Relaxed structures from a DFT study of interstitial C at the 1/2⟨110⟩ edge dislocation in Cu (Fm-3m)

They can include metastable forms and reference structures, such as a clean host or a free molecule. Learned potentials proposed many of the starting structures, and made any amorphous part.

The defect in the dipole's cell (CCu744), relaxed in PBEsol with the first 498 atoms held:
745
Lattice="39.2928 0 0 0.0652 24.6673 2.1821 0 0 8.7284" pbc="T T T"
Cu 5.089 1.185 0.643
Cu 7.713 1.241 0.63
Cu 12.999 1.242 0.629
Cu 15.63 1.194 0.639
Cu 10.354 1.254 0.627
Cu 18.799 7.198 0.646
Cu 26.096 0.787 0.714
Cu 28.706 0.751 0.716
Cu 23.487 0.863 0.704
Cu 20.872 0.974 0.684
Cu 18.251 1.096 0.66
Cu 4.413 7.314 0.707
Cu 16.393 7.328 0.745
Cu 6.801 7.376 0.841
Cu 14.007 7.36 0.882
Cu 9.194 7.347 0.952
Cu 11.606 7.337 0.968
Cu 11.69 3.262 1.247
Cu 19.637 3.057 1.338
Cu 3.714 3.163 1.313
Cu 6.355 3.248 1.277
Cu 14.358 3.248 1.267
Cu 17.007 3.177 1.303
Cu 9.016 3.266 1.251
Cu 25.071 9.005 1.345
Cu 27.552 8.967 1.328
Cu 30.038 8.955 1.322
Cu 32.524 8.962 1.328
Cu 27.433 2.8 1.384
Cu 30.016 2.782 1.385
Cu 22.25 2.94 1.364
Cu 24.846 2.852 1.379
Cu 22.6 9.085 1.366
Cu 20.147 9.207 1.397
Cu 3.089 9.328 1.43
Cu 17.708 9.346 1.448
Cu 25.18 15.216 1.362
Cu 22.742 15.31 1.433
Cu 5.526 9.432 1.498
Cu 15.269 9.433 1.52
Cu 20.303 15.45 1.482
Cu 15.375 15.643 1.532
Cu 17.848 15.568 1.511
Cu 7.921 15.679 1.546
Cu 12.893 15.679 1.548
Cu 10.399 9.442 1.607
Cu 12.832 9.444 1.587
Cu 7.966 9.455 1.571
Cu 10.407 15.689 1.554
Cu 10.356 5.27 1.825
Cu 13.034 5.269 1.841
Cu 4.961 5.233 1.935
Cu 15.742 5.24 1.909
Cu 7.671 5.276 1.856
Cu 21.044 5.02 2.031
Cu 38.989 5.01 2.039
Cu 2.3 5.124 2.001
Cu 18.425 5.138 1.986
Cu 26.448 17.282 2.005
Cu 28.745 4.833 2.072
Cu 31.298 4.831 2.073
Cu 23.625 4.925 2.056
Cu 26.189 4.862 2.068
Cu 33.853 4.858 2.071
Cu 36.414 4.918 2.061
Cu 28.811 11.034 2.053
Cu 23.883 11.112 2.106
Cu 26.346 11.054 2.075
Cu 21.429 11.22 2.137
Cu 24.061 17.325 2.143
Cu 18.982 11.357 2.171
Cu 6.72 11.522 2.248
Cu 16.533 11.468 2.212
Cu 21.652 17.459 2.234
Cu 27.432 23.404 2.246
Cu 24.803 23.457 2.235
Cu 22.181 23.559 2.213
Cu 19.561 23.681 2.189
Cu 16.947 23.789 2.17
Cu 6.506 23.856 2.16
Cu 9.114 23.892 2.158
Cu 11.727 23.894 2.159
Cu 14.338 23.862 2.16
Cu 9.175 11.532 2.286
Cu 11.625 11.528 2.291
Cu 14.078 11.518 2.26
Cu 19.193 17.585 2.266
Cu 14.188 17.732 2.275
Cu 16.699 17.677 2.273
Cu 9.154 17.755 2.276
Cu 11.671 17.755 2.277
Cu 6.399 1.22 2.817
Cu 14.316 1.224 2.814
Cu 16.941 1.15 2.831
Cu 9.031 1.251 2.81
Cu 11.678 1.251 2.809
Cu 24.998 6.94 2.784
Cu 27.512 6.899 2.781
Cu 30.03 6.886 2.78
Cu 32.547 6.896 2.782
Cu 35.064 6.934 2.784
Cu 22.495 7.017 2.787
Cu 37.572 7.008 2.784
Cu 0.765 7.115 2.794
Cu 20.02 7.13 2.805
Cu 3.209 7.248 2.841
Cu 25.143 13.148 2.826
Cu 27.597 13.119 2.782
Cu 24.791 0.82 2.893
Cu 27.4 0.765 2.898
Cu 22.18 0.915 2.877
Cu 19.562 1.036 2.854
Cu 17.591 7.269 2.869
Cu 22.69 13.235 2.871
Cu 20.244 13.369 2.907
Cu 17.794 13.494 2.938
Cu 5.608 7.36 2.953
Cu 15.2 7.36 2.996
Cu 7.936 13.607 2.993
Cu 10.403 13.612 3.007
Cu 12.869 13.604 2.997
Cu 15.334 13.572 2.97
Cu 20.692 19.578 3.042
Cu 18.099 19.684 3.009
Cu 7.864 19.8 2.985
Cu 10.417 19.815 2.985
Cu 12.971 19.803 2.987
Cu 15.529 19.76 2.993
Cu 12.81 7.347 3.118
Cu 7.995 7.365 3.088
Cu 23.334 19.458 3.099
Cu 10.399 7.336 3.155
Cu 26.039 19.384 3.182
Cu 7.683 3.263 3.444
Cu 10.353 3.264 3.428
Cu 13.026 3.259 3.437
Cu 20.946 2.996 3.534
Cu 2.4 3.104 3.512
Cu 18.324 3.12 3.504
Cu 5.032 3.214 3.477
Cu 15.685 3.222 3.467
Cu 23.833 9.04 3.537
Cu 26.311 8.982 3.518
Cu 28.795 8.958 3.506
Cu 31.281 8.956 3.506
Cu 33.767 8.975 3.517
Cu 26.4 15.2 3.506
Cu 26.14 2.821 3.565
Cu 28.725 2.787 3.567
Cu 31.308 2.786 3.568
Cu 23.549 2.892 3.555
Cu 21.371 9.142 3.562
Cu 1.87 9.259 3.587
Cu 18.926 9.278 3.602
Cu 4.307 9.389 3.643
Cu 23.96 15.253 3.582
Cu 21.523 15.38 3.643
Cu 14.05 9.445 3.74
Cu 16.489 9.4 3.664
Cu 6.747 9.452 3.719
Cu 19.077 15.513 3.68
Cu 16.613 15.611 3.704
Cu 9.164 15.687 3.733
Cu 11.65 15.686 3.735
Cu 14.135 15.665 3.723
Cu 22.108 21.536 3.732
Cu 19.487 21.659 3.703
Cu 14.296 21.827 3.674
Cu 16.885 21.76 3.683
Cu 9.128 21.856 3.671
Cu 11.711 21.858 3.672
Cu 9.183 9.448 3.778
Cu 11.615 9.441 3.786
Cu 24.745 21.429 3.769
Cu 9.018 5.274 4.016
Cu 11.693 5.269 4.009
Cu 17.093 5.196 4.133
Cu 6.315 5.265 4.074
Cu 14.385 5.262 4.051
Cu 24.909 4.889 4.246
Cu 35.132 4.884 4.25
Cu 22.338 4.968 4.228
Cu 37.699 4.961 4.234
Cu 0.993 5.065 4.204
Cu 19.741 5.077 4.194
Cu 3.622 5.183 4.154
Cu 27.579 11.041 4.244
Cu 30.044 11.031 4.232
Cu 27.468 4.844 4.253
Cu 30.021 4.828 4.255
Cu 32.575 4.841 4.255
Cu 25.114 11.077 4.273
Cu 22.654 11.16 4.304
Cu 20.205 11.288 4.336
Cu 25.255 17.287 4.257
Cu 15.642 23.831 4.346
Cu 7.809 23.879 4.34
Cu 10.42 23.897 4.341
Cu 13.033 23.882 4.341
Cu 17.758 11.419 4.373
Cu 5.492 11.499 4.407
Cu 15.305 11.501 4.418
Cu 22.862 17.388 4.38
Cu 20.428 17.526 4.438
Cu 26.115 23.425 4.424
Cu 23.492 23.503 4.407
Cu 20.87 23.62 4.383
Cu 18.253 23.739 4.361
Cu 7.948 11.531 4.452
Cu 10.4 11.53 4.475
Cu 12.851 11.526 4.461
Cu 17.949 17.636 4.453
Cu 7.895 17.745 4.457
Cu 12.93 17.747 4.459
Cu 15.445 17.709 4.456
Cu 10.413 17.758 4.459
Cu 20.872 0.974 5.048
Cu 18.251 1.096 5.024
Cu 5.089 1.185 5.007
Cu 7.713 1.241 4.994
Cu 12.999 1.242 4.993
Cu 15.63 1.194 5.003
Cu 10.354 1.254 4.991
Cu 26.254 6.915 4.964
Cu 28.771 6.889 4.962
Cu 31.288 6.888 4.963
Cu 33.806 6.911 4.966
Cu 23.744 6.974 4.967
Cu 36.32 6.966 4.966
Cu 21.253 7.069 4.975
Cu 38.819 7.058 4.969
Cu 1.993 7.179 4.992
Cu 18.799 7.198 5.011
Cu 26.37 13.128 4.984
Cu 23.916 13.183 5.031
Cu 26.096 0.787 5.079
Cu 28.706 0.751 5.08
Cu 23.487 0.863 5.068
Cu 4.413 7.314 5.071
Cu 16.393 7.328 5.109
Cu 21.467 13.3 5.072
Cu 19.02 13.436 5.105
Cu 16.565 13.54 5.136
Cu 6.801 7.376 5.206
Cu 14.007 7.36 5.246
Cu 6.703 13.594 5.162
Cu 9.17 13.612 5.185
Cu 11.636 13.61 5.187
Cu 14.101 13.593 5.167
Cu 22.005 19.517 5.248
Cu 19.391 19.634 5.205
Cu 16.812 19.727 5.182
Cu 9.141 19.811 5.166
Cu 11.694 19.812 5.167
Cu 14.249 19.785 5.171
Cu 9.194 7.347 5.316
Cu 11.606 7.337 5.332
Cu 24.681 19.411 5.322
Cu 6.355 3.248 5.641
Cu 14.358 3.248 5.632
Cu 9.016 3.266 5.615
Cu 11.69 3.262 5.612
Cu 27.433 2.8 5.749
Cu 22.25 2.94 5.728
Cu 24.846 2.852 5.743
Cu 19.637 3.057 5.702
Cu 3.714 3.163 5.677
Cu 17.007 3.177 5.668
Cu 25.071 9.005 5.709
Cu 27.552 8.967 5.693
Cu 30.038 8.955 5.686
Cu 32.524 8.962 5.692
Cu 22.6 9.085 5.73
Cu 25.18 15.216 5.727
Cu 30.016 2.782 5.75
Cu 20.147 9.207 5.761
Cu 3.089 9.328 5.794
Cu 17.708 9.346 5.812
Cu 22.742 15.31 5.798
Cu 20.303 15.45 5.846
Cu 5.526 9.432 5.862
Cu 15.269 9.433 5.884
Cu 7.966 9.455 5.936
Cu 15.375 15.643 5.896
Cu 17.848 15.568 5.875
Cu 7.921 15.679 5.91
Cu 10.407 15.689 5.918
Cu 12.893 15.679 5.912
Cu 23.424 21.477 5.933
Cu 20.795 21.598 5.898
Cu 18.184 21.713 5.874
Cu 7.837 21.843 5.854
Cu 13.003 21.847 5.855
Cu 15.589 21.798 5.86
Cu 10.42 21.861 5.854
Cu 10.399 9.442 5.971
Cu 12.832 9.444 5.951
Cu 26.071 21.399 5.969
Cu 7.671 5.276 6.22
Cu 10.356 5.27 6.189
Cu 13.034 5.268 6.205
Cu 18.425 5.138 6.35
Cu 4.961 5.233 6.299
Cu 15.742 5.24 6.273
Cu 28.745 4.833 6.436
Cu 31.298 4.831 6.437
Cu 23.625 4.925 6.421
Cu 26.189 4.862 6.432
Cu 33.853 4.858 6.435
Cu 36.414 4.918 6.425
Cu 21.044 5.02 6.395
Cu 38.989 5.01 6.403
Cu 2.3 5.124 6.365
Cu 28.811 11.034 6.417
Cu 26.346 11.054 6.439
Cu 26.448 17.282 6.369
Cu 23.883 11.112 6.471
Cu 21.429 11.22 6.501
Cu 18.982 11.357 6.535
Cu 24.061 17.325 6.507
Cu 16.947 23.789 6.534
Cu 6.506 23.856 6.524
Cu 9.114 23.892 6.523
Cu 11.727 23.894 6.523
Cu 14.338 23.862 6.525
Cu 6.72 11.522 6.612
Cu 9.175 11.532 6.65
Cu 14.078 11.518 6.624
Cu 16.533 11.468 6.577
Cu 21.652 17.459 6.599
Cu 19.193 17.585 6.631
Cu 14.188 17.732 6.639
Cu 16.699 17.677 6.637
Cu 9.154 17.755 6.641
Cu 11.671 17.755 6.642
Cu 27.432 23.404 6.61
Cu 24.803 23.457 6.599
Cu 22.181 23.559 6.577
Cu 19.561 23.681 6.553
Cu 11.625 11.528 6.655
Cu 24.998 6.94 7.148
Cu 27.512 6.899 7.145
Cu 30.03 6.886 7.144
Cu 32.547 6.896 7.146
Cu 35.064 6.934 7.148
Cu 37.572 7.008 7.148
Cu 27.597 13.119 7.146
Cu 22.18 0.915 7.241
Cu 19.562 1.036 7.218
Cu 6.399 1.22 7.181
Cu 14.316 1.224 7.178
Cu 16.941 1.15 7.195
Cu 9.031 1.251 7.173
Cu 11.678 1.251 7.173
Cu 22.495 7.017 7.151
Cu 0.765 7.115 7.157
Cu 20.02 7.13 7.168
Cu 3.209 7.248 7.204
Cu 17.591 7.269 7.233
Cu 25.143 13.148 7.19
Cu 22.69 13.235 7.235
Cu 24.791 0.82 7.256
Cu 27.4 0.765 7.262
Cu 5.608 7.36 7.316
Cu 20.244 13.369 7.271
Cu 17.794 13.494 7.303
Cu 15.334 13.572 7.334
Cu 7.864 19.8 7.349
Cu 10.417 19.815 7.349
Cu 15.2 7.36 7.36
Cu 7.936 13.607 7.357
Cu 10.403 13.612 7.371
Cu 12.869 13.604 7.362
Cu 20.692 19.578 7.406
Cu 18.099 19.684 7.374
Cu 12.971 19.803 7.351
Cu 15.529 19.76 7.357
Cu 10.399 7.336 7.519
Cu 12.809 7.347 7.482
Cu 7.995 7.365 7.452
Cu 26.039 19.384 7.546
Cu 23.334 19.458 7.463
Cu 5.032 3.214 7.841
Cu 15.685 3.222 7.83
Cu 7.683 3.263 7.808
Cu 10.353 3.264 7.792
Cu 13.026 3.259 7.801
Cu 26.14 2.821 7.929
Cu 28.725 2.787 7.931
Cu 31.308 2.786 7.932
Cu 23.549 2.892 7.919
Cu 20.946 2.996 7.898
Cu 2.4 3.104 7.875
Cu 18.324 3.12 7.868
Cu 23.833 9.04 7.901
Cu 26.311 8.982 7.882
Cu 28.795 8.958 7.869
Cu 31.281 8.956 7.869
Cu 33.767 8.975 7.881
Cu 21.371 9.142 7.926
Cu 26.4 15.2 7.871
Cu 23.96 15.253 7.947
Cu 1.87 9.259 7.951
Cu 18.926 9.278 7.965
Cu 4.307 9.389 8.007
Cu 16.489 9.4 8.028
Cu 21.523 15.379 8.007
Cu 19.077 15.513 8.045
Cu 14.296 21.827 8.038
Cu 16.885 21.76 8.048
Cu 9.128 21.856 8.036
Cu 11.711 21.858 8.036
Cu 9.183 9.448 8.142
Cu 14.05 9.445 8.104
Cu 6.747 9.452 8.083
Cu 16.613 15.611 8.069
Cu 9.164 15.687 8.098
Cu 11.65 15.686 8.099
Cu 14.135 15.665 8.088
Cu 24.745 21.429 8.134
Cu 22.108 21.536 8.097
Cu 19.487 21.659 8.067
Cu 11.615 9.441 8.15
Cu 6.315 5.265 8.438
Cu 9.018 5.274 8.38
Cu 11.693 5.269 8.373
Cu 14.385 5.262 8.414
Cu 3.622 5.183 8.518
Cu 17.093 5.196 8.497
Cu 27.468 4.844 8.616
Cu 30.021 4.828 8.618
Cu 32.575 4.841 8.619
Cu 24.909 4.889 8.609
Cu 35.132 4.884 8.613
Cu 22.338 4.968 8.592
Cu 37.699 4.961 8.597
Cu 0.993 5.065 8.568
Cu 19.741 5.077 8.558
Cu 27.579 11.041 8.608
Cu 30.044 11.031 8.596
Cu 25.114 11.077 8.637
Cu 25.255 17.287 8.622
Cu 22.654 11.16 8.668
Cu 20.205 11.288 8.699
Cu 17.758 11.419 8.737
Cu 22.862 17.388 8.744
Cu 20.87 23.62 8.748
Cu 18.253 23.739 8.725
Cu 15.642 23.831 8.711
Cu 7.809 23.879 8.705
Cu 10.42 23.897 8.706
Cu 13.033 23.882 8.706
Cu 5.492 11.499 8.771
Cu 7.948 11.531 8.816
Cu 10.4 11.53 8.839
Cu 12.851 11.526 8.825
Cu 15.305 11.501 8.782
Cu 20.428 17.526 8.803
Cu 17.949 17.636 8.818
Cu 7.895 17.745 8.822
Cu 12.93 17.747 8.823
Cu 15.445 17.709 8.821
Cu 10.413 17.758 8.824
Cu 26.115 23.425 8.789
Cu 23.492 23.503 8.771
Cu 26.254 6.915 9.328
Cu 28.771 6.889 9.326
Cu 31.288 6.888 9.327
Cu 33.806 6.911 9.329
Cu 23.744 6.974 9.331
Cu 36.32 6.966 9.33
Cu 21.253 7.069 9.338
Cu 38.819 7.058 9.332
Cu 26.37 13.128 9.349
Cu 1.993 7.179 9.356
Cu 23.916 13.183 9.396
Cu 21.467 13.3 9.436
Cu 19.02 13.436 9.47
Cu 16.565 13.54 9.501
Cu 6.703 13.594 9.527
Cu 9.17 13.612 9.549
Cu 14.101 13.593 9.532
Cu 16.812 19.727 9.546
Cu 9.141 19.811 9.531
Cu 11.694 19.812 9.532
Cu 14.249 19.785 9.536
Cu 11.636 13.61 9.552
Cu 22.005 19.517 9.613
Cu 19.391 19.634 9.57
Cu 24.681 19.411 9.687
Cu 18.184 21.713 10.239
Cu 7.837 21.843 10.218
Cu 13.003 21.847 10.22
Cu 15.589 21.798 10.224
Cu 10.42 21.861 10.219
Cu 26.071 21.399 10.334
Cu 23.424 21.477 10.297
Cu 20.795 21.598 10.263
Cu 31.315 0.756 0.719
Cu 33.932 0.779 0.712
Cu 36.531 0.852 0.699
Cu 39.138 0.964 0.677
Cu 2.474 1.093 0.665
Cu 1.086 3.044 1.342
Cu 35.008 8.992 1.344
Cu 32.602 2.796 1.385
Cu 35.185 2.846 1.38
Cu 37.774 2.933 1.364
Cu 37.484 9.068 1.361
Cu 0.649 9.188 1.385
Cu 34.901 15.155 1.368
Cu 37.362 15.252 1.444
Cu 0.509 15.446 1.483
Cu 2.967 15.561 1.505
Cu 5.439 15.64 1.526
Cu 28.839 17.304 1.918
Cu 31.242 17.302 1.926
Cu 33.624 17.271 2.023
Cu 31.277 11.033 2.054
Cu 33.743 11.04 2.076
Cu 36.209 11.086 2.108
Cu 38.667 11.197 2.133
Cu 1.818 11.342 2.162
Cu 4.265 11.462 2.202
Cu 35.983 17.166 2.21
Cu 38.458 17.475 2.237
Cu 35.346 23.434 2.224
Cu 37.954 23.543 2.199
Cu 1.306 23.695 2.189
Cu 3.908 23.788 2.172
Cu 1.634 17.583 2.259
Cu 4.133 17.67 2.265
Cu 6.642 17.728 2.27
Cu 30.065 23.398 2.255
Cu 32.7 23.414 2.253
Cu 3.781 1.141 2.836
Cu 30.048 13.114 2.764
Cu 32.501 13.117 2.783
Cu 34.954 13.116 2.834
Cu 30.009 0.751 2.901
Cu 32.623 0.765 2.899
Cu 35.23 0.813 2.891
Cu 37.835 0.909 2.868
Cu 1.158 1.025 2.851
Cu 37.41 13.203 2.877
Cu 0.56 13.357 2.904
Cu 3.009 13.486 2.932
Cu 5.47 13.57 2.964
Cu 0.185 19.598 3.039
Cu 2.763 19.681 2.996
Cu 5.317 19.755 2.987
Cu 28.722 19.374 3.231
Cu 31.373 19.374 3.243
Cu 34.008 19.378 3.247
Cu 36.719 19.451 3.185
Cu 39.076 2.986 3.535
Cu 36.248 9.025 3.536
Cu 28.835 15.2 3.457
Cu 31.268 15.201 3.458
Cu 33.707 15.199 3.512
Cu 33.892 2.817 3.566
Cu 36.478 2.883 3.557
Cu 38.715 9.125 3.554
Cu 36.139 15.191 3.622
Cu 38.582 15.371 3.644
Cu 1.735 15.507 3.674
Cu 4.2 15.605 3.697
Cu 6.679 15.664 3.717
Cu 38.027 21.53 3.72
Cu 1.378 21.666 3.695
Cu 3.97 21.758 3.684
Cu 6.55 21.824 3.674
Cu 27.396 21.388 3.805
Cu 30.055 21.386 3.823
Cu 32.704 21.396 3.817
Cu 35.361 21.428 3.776
Cu 27.641 17.292 4.134
Cu 30.046 17.305 4.093
Cu 32.511 11.037 4.245
Cu 32.452 17.291 4.152
Cu 34.977 11.06 4.277
Cu 37.439 11.14 4.304
Cu 0.595 11.272 4.328
Cu 34.837 17.272 4.307
Cu 5.208 23.826 4.348
Cu 3.041 11.407 4.362
Cu 37.25 17.352 4.415
Cu 0.399 17.521 4.43
Cu 2.887 17.627 4.441
Cu 5.388 17.703 4.448
Cu 28.745 23.398 4.435
Cu 31.383 23.402 4.439
Cu 34.022 23.425 4.424
Cu 36.646 23.493 4.397
Cu 39.271 23.614 4.366
Cu 2.603 23.736 4.363
Cu 39.142 0.967 5.042
Cu 2.468 1.084 5.024
Cu 28.822 13.115 4.951
Cu 31.272 13.112 4.95
Cu 33.728 13.122 4.986
Cu 36.183 13.153 5.049
Cu 31.318 0.752 5.082
Cu 33.929 0.781 5.078
Cu 36.532 0.851 5.067
Cu 38.632 13.285 5.072
Cu 1.785 13.424 5.098
Cu 4.241 13.531 5.13
Cu 38.127 19.507 5.25
Cu 1.474 19.627 5.173
Cu 4.04 19.719 5.17
Cu 6.592 19.781 5.166
Cu 27.384 19.375 5.394
Cu 30.05 19.373 5.423
Cu 32.709 19.369 5.424
Cu 35.42 19.405 5.374
Cu 30.05 15.201 5.632
Cu 32.6 2.797 5.749
Cu 35.184 2.845 5.744
Cu 37.774 2.932 5.729
Cu 1.088 3.045 5.706
Cu 35.008 8.994 5.708
Cu 37.483 9.07 5.725
Cu 0.648 9.189 5.749
Cu 27.617 15.198 5.657
Cu 32.483 15.192 5.66
Cu 34.922 15.196 5.75
Cu 37.366 15.286 5.815
Cu 0.515 15.436 5.843
Cu 2.969 15.557 5.867
Cu 5.441 15.638 5.889
Cu 36.708 21.462 5.92
Cu 0.061 21.596 5.864
Cu 2.669 21.707 5.869
Cu 5.257 21.793 5.859
Cu 28.727 21.383 5.998
Cu 31.386 21.384 6.005
Cu 34.045 21.395 5.975
Cu 28.843 17.302 6.283
Cu 31.254 17.299 6.291
Cu 31.276 11.031 6.416
Cu 33.743 11.046 6.439
Cu 33.653 17.269 6.399
Cu 36.209 11.089 6.475
Cu 38.666 11.2 6.496
Cu 1.82 11.339 6.525
Cu 36.051 17.308 6.526
Cu 1.286 23.671 6.545
Cu 3.903 23.782 6.536
Cu 4.266 11.46 6.566
Cu 38.475 17.444 6.596
Cu 1.651 17.571 6.611
Cu 4.141 17.666 6.625
Cu 6.644 17.727 6.634
Cu 30.067 23.395 6.619
Cu 32.709 23.404 6.614
Cu 35.339 23.446 6.592
Cu 37.962 23.558 6.554
Cu 30.046 13.113 7.127
Cu 32.496 13.109 7.145
Cu 37.833 0.907 7.236
Cu 1.161 1.031 7.217
Cu 3.779 1.14 7.197
Cu 34.953 13.128 7.197
Cu 37.41 13.209 7.241
Cu 30.011 0.749 7.263
Cu 32.623 0.764 7.263
Cu 35.231 0.81 7.255
Cu 0.564 13.349 7.266
Cu 3.011 13.483 7.296
Cu 5.471 13.568 7.328
Cu 0.217 19.574 7.329
Cu 5.319 19.753 7.348
Cu 2.769 19.672 7.35
Cu 36.803 19.462 7.476
Cu 28.719 19.374 7.595
Cu 31.375 19.371 7.602
Cu 34.054 19.374 7.565
Cu 28.833 15.201 7.82
Cu 31.262 15.197 7.821
Cu 33.892 2.817 7.93
Cu 36.477 2.884 7.92
Cu 39.075 2.986 7.9
Cu 36.248 9.024 7.899
Cu 38.716 9.124 7.917
Cu 33.695 15.179 7.879
Cu 36.146 15.222 7.96
Cu 38.59 15.355 8.008
Cu 1.741 15.5 8.04
Cu 38.057 21.562 8.045
Cu 3.964 21.753 8.045
Cu 6.548 21.823 8.037
Cu 4.204 15.601 8.061
Cu 6.681 15.663 8.082
Cu 35.374 21.417 8.129
Cu 1.368 21.653 8.055
Cu 27.396 21.388 8.169
Cu 30.058 21.384 8.185
Cu 32.719 21.384 8.174
Cu 27.641 17.292 8.497
Cu 30.048 17.306 8.455
Cu 32.453 17.288 8.513
Cu 32.507 11.03 8.607
Cu 34.976 11.057 8.638
Cu 34.84 17.246 8.63
Cu 37.44 11.136 8.667
Cu 0.598 11.269 8.692
Cu 3.042 11.406 8.727
Cu 37.27 17.347 8.729
Cu 39.277 23.628 8.736
Cu 2.596 23.731 8.722
Cu 5.205 23.825 8.71
Cu 0.439 17.514 8.777
Cu 2.898 17.625 8.806
Cu 5.39 17.702 8.813
Cu 28.747 23.397 8.799
Cu 31.391 23.396 8.8
Cu 34.025 23.421 8.788
Cu 36.65 23.484 8.763
Cu 28.822 13.115 9.315
Cu 31.269 13.111 9.314
Cu 33.718 13.101 9.349
Cu 36.182 13.148 9.4
Cu 38.636 13.275 9.436
Cu 1.786 13.425 9.465
Cu 4.239 13.533 9.494
Cu 1.535 19.639 9.546
Cu 38.37 19.604 9.488
Cu 4.057 19.722 9.534
Cu 6.597 19.781 9.531
Cu 35.272 19.4 9.744
Cu 27.384 19.375 9.758
Cu 30.047 19.376 9.784
Cu 32.691 19.378 9.777
Cu 27.617 15.198 10.022
Cu 30.047 15.202 9.997
Cu 32.473 15.189 10.022
C 36.97 18.597 10.197
Cu 2.688 21.721 10.237
Cu 5.263 21.795 10.223
Cu 34.022 21.413 10.349
Cu 36.725 21.435 10.269
Cu 0.104 21.643 10.259
Cu 28.725 21.385 10.362
Cu 31.378 21.391 10.368
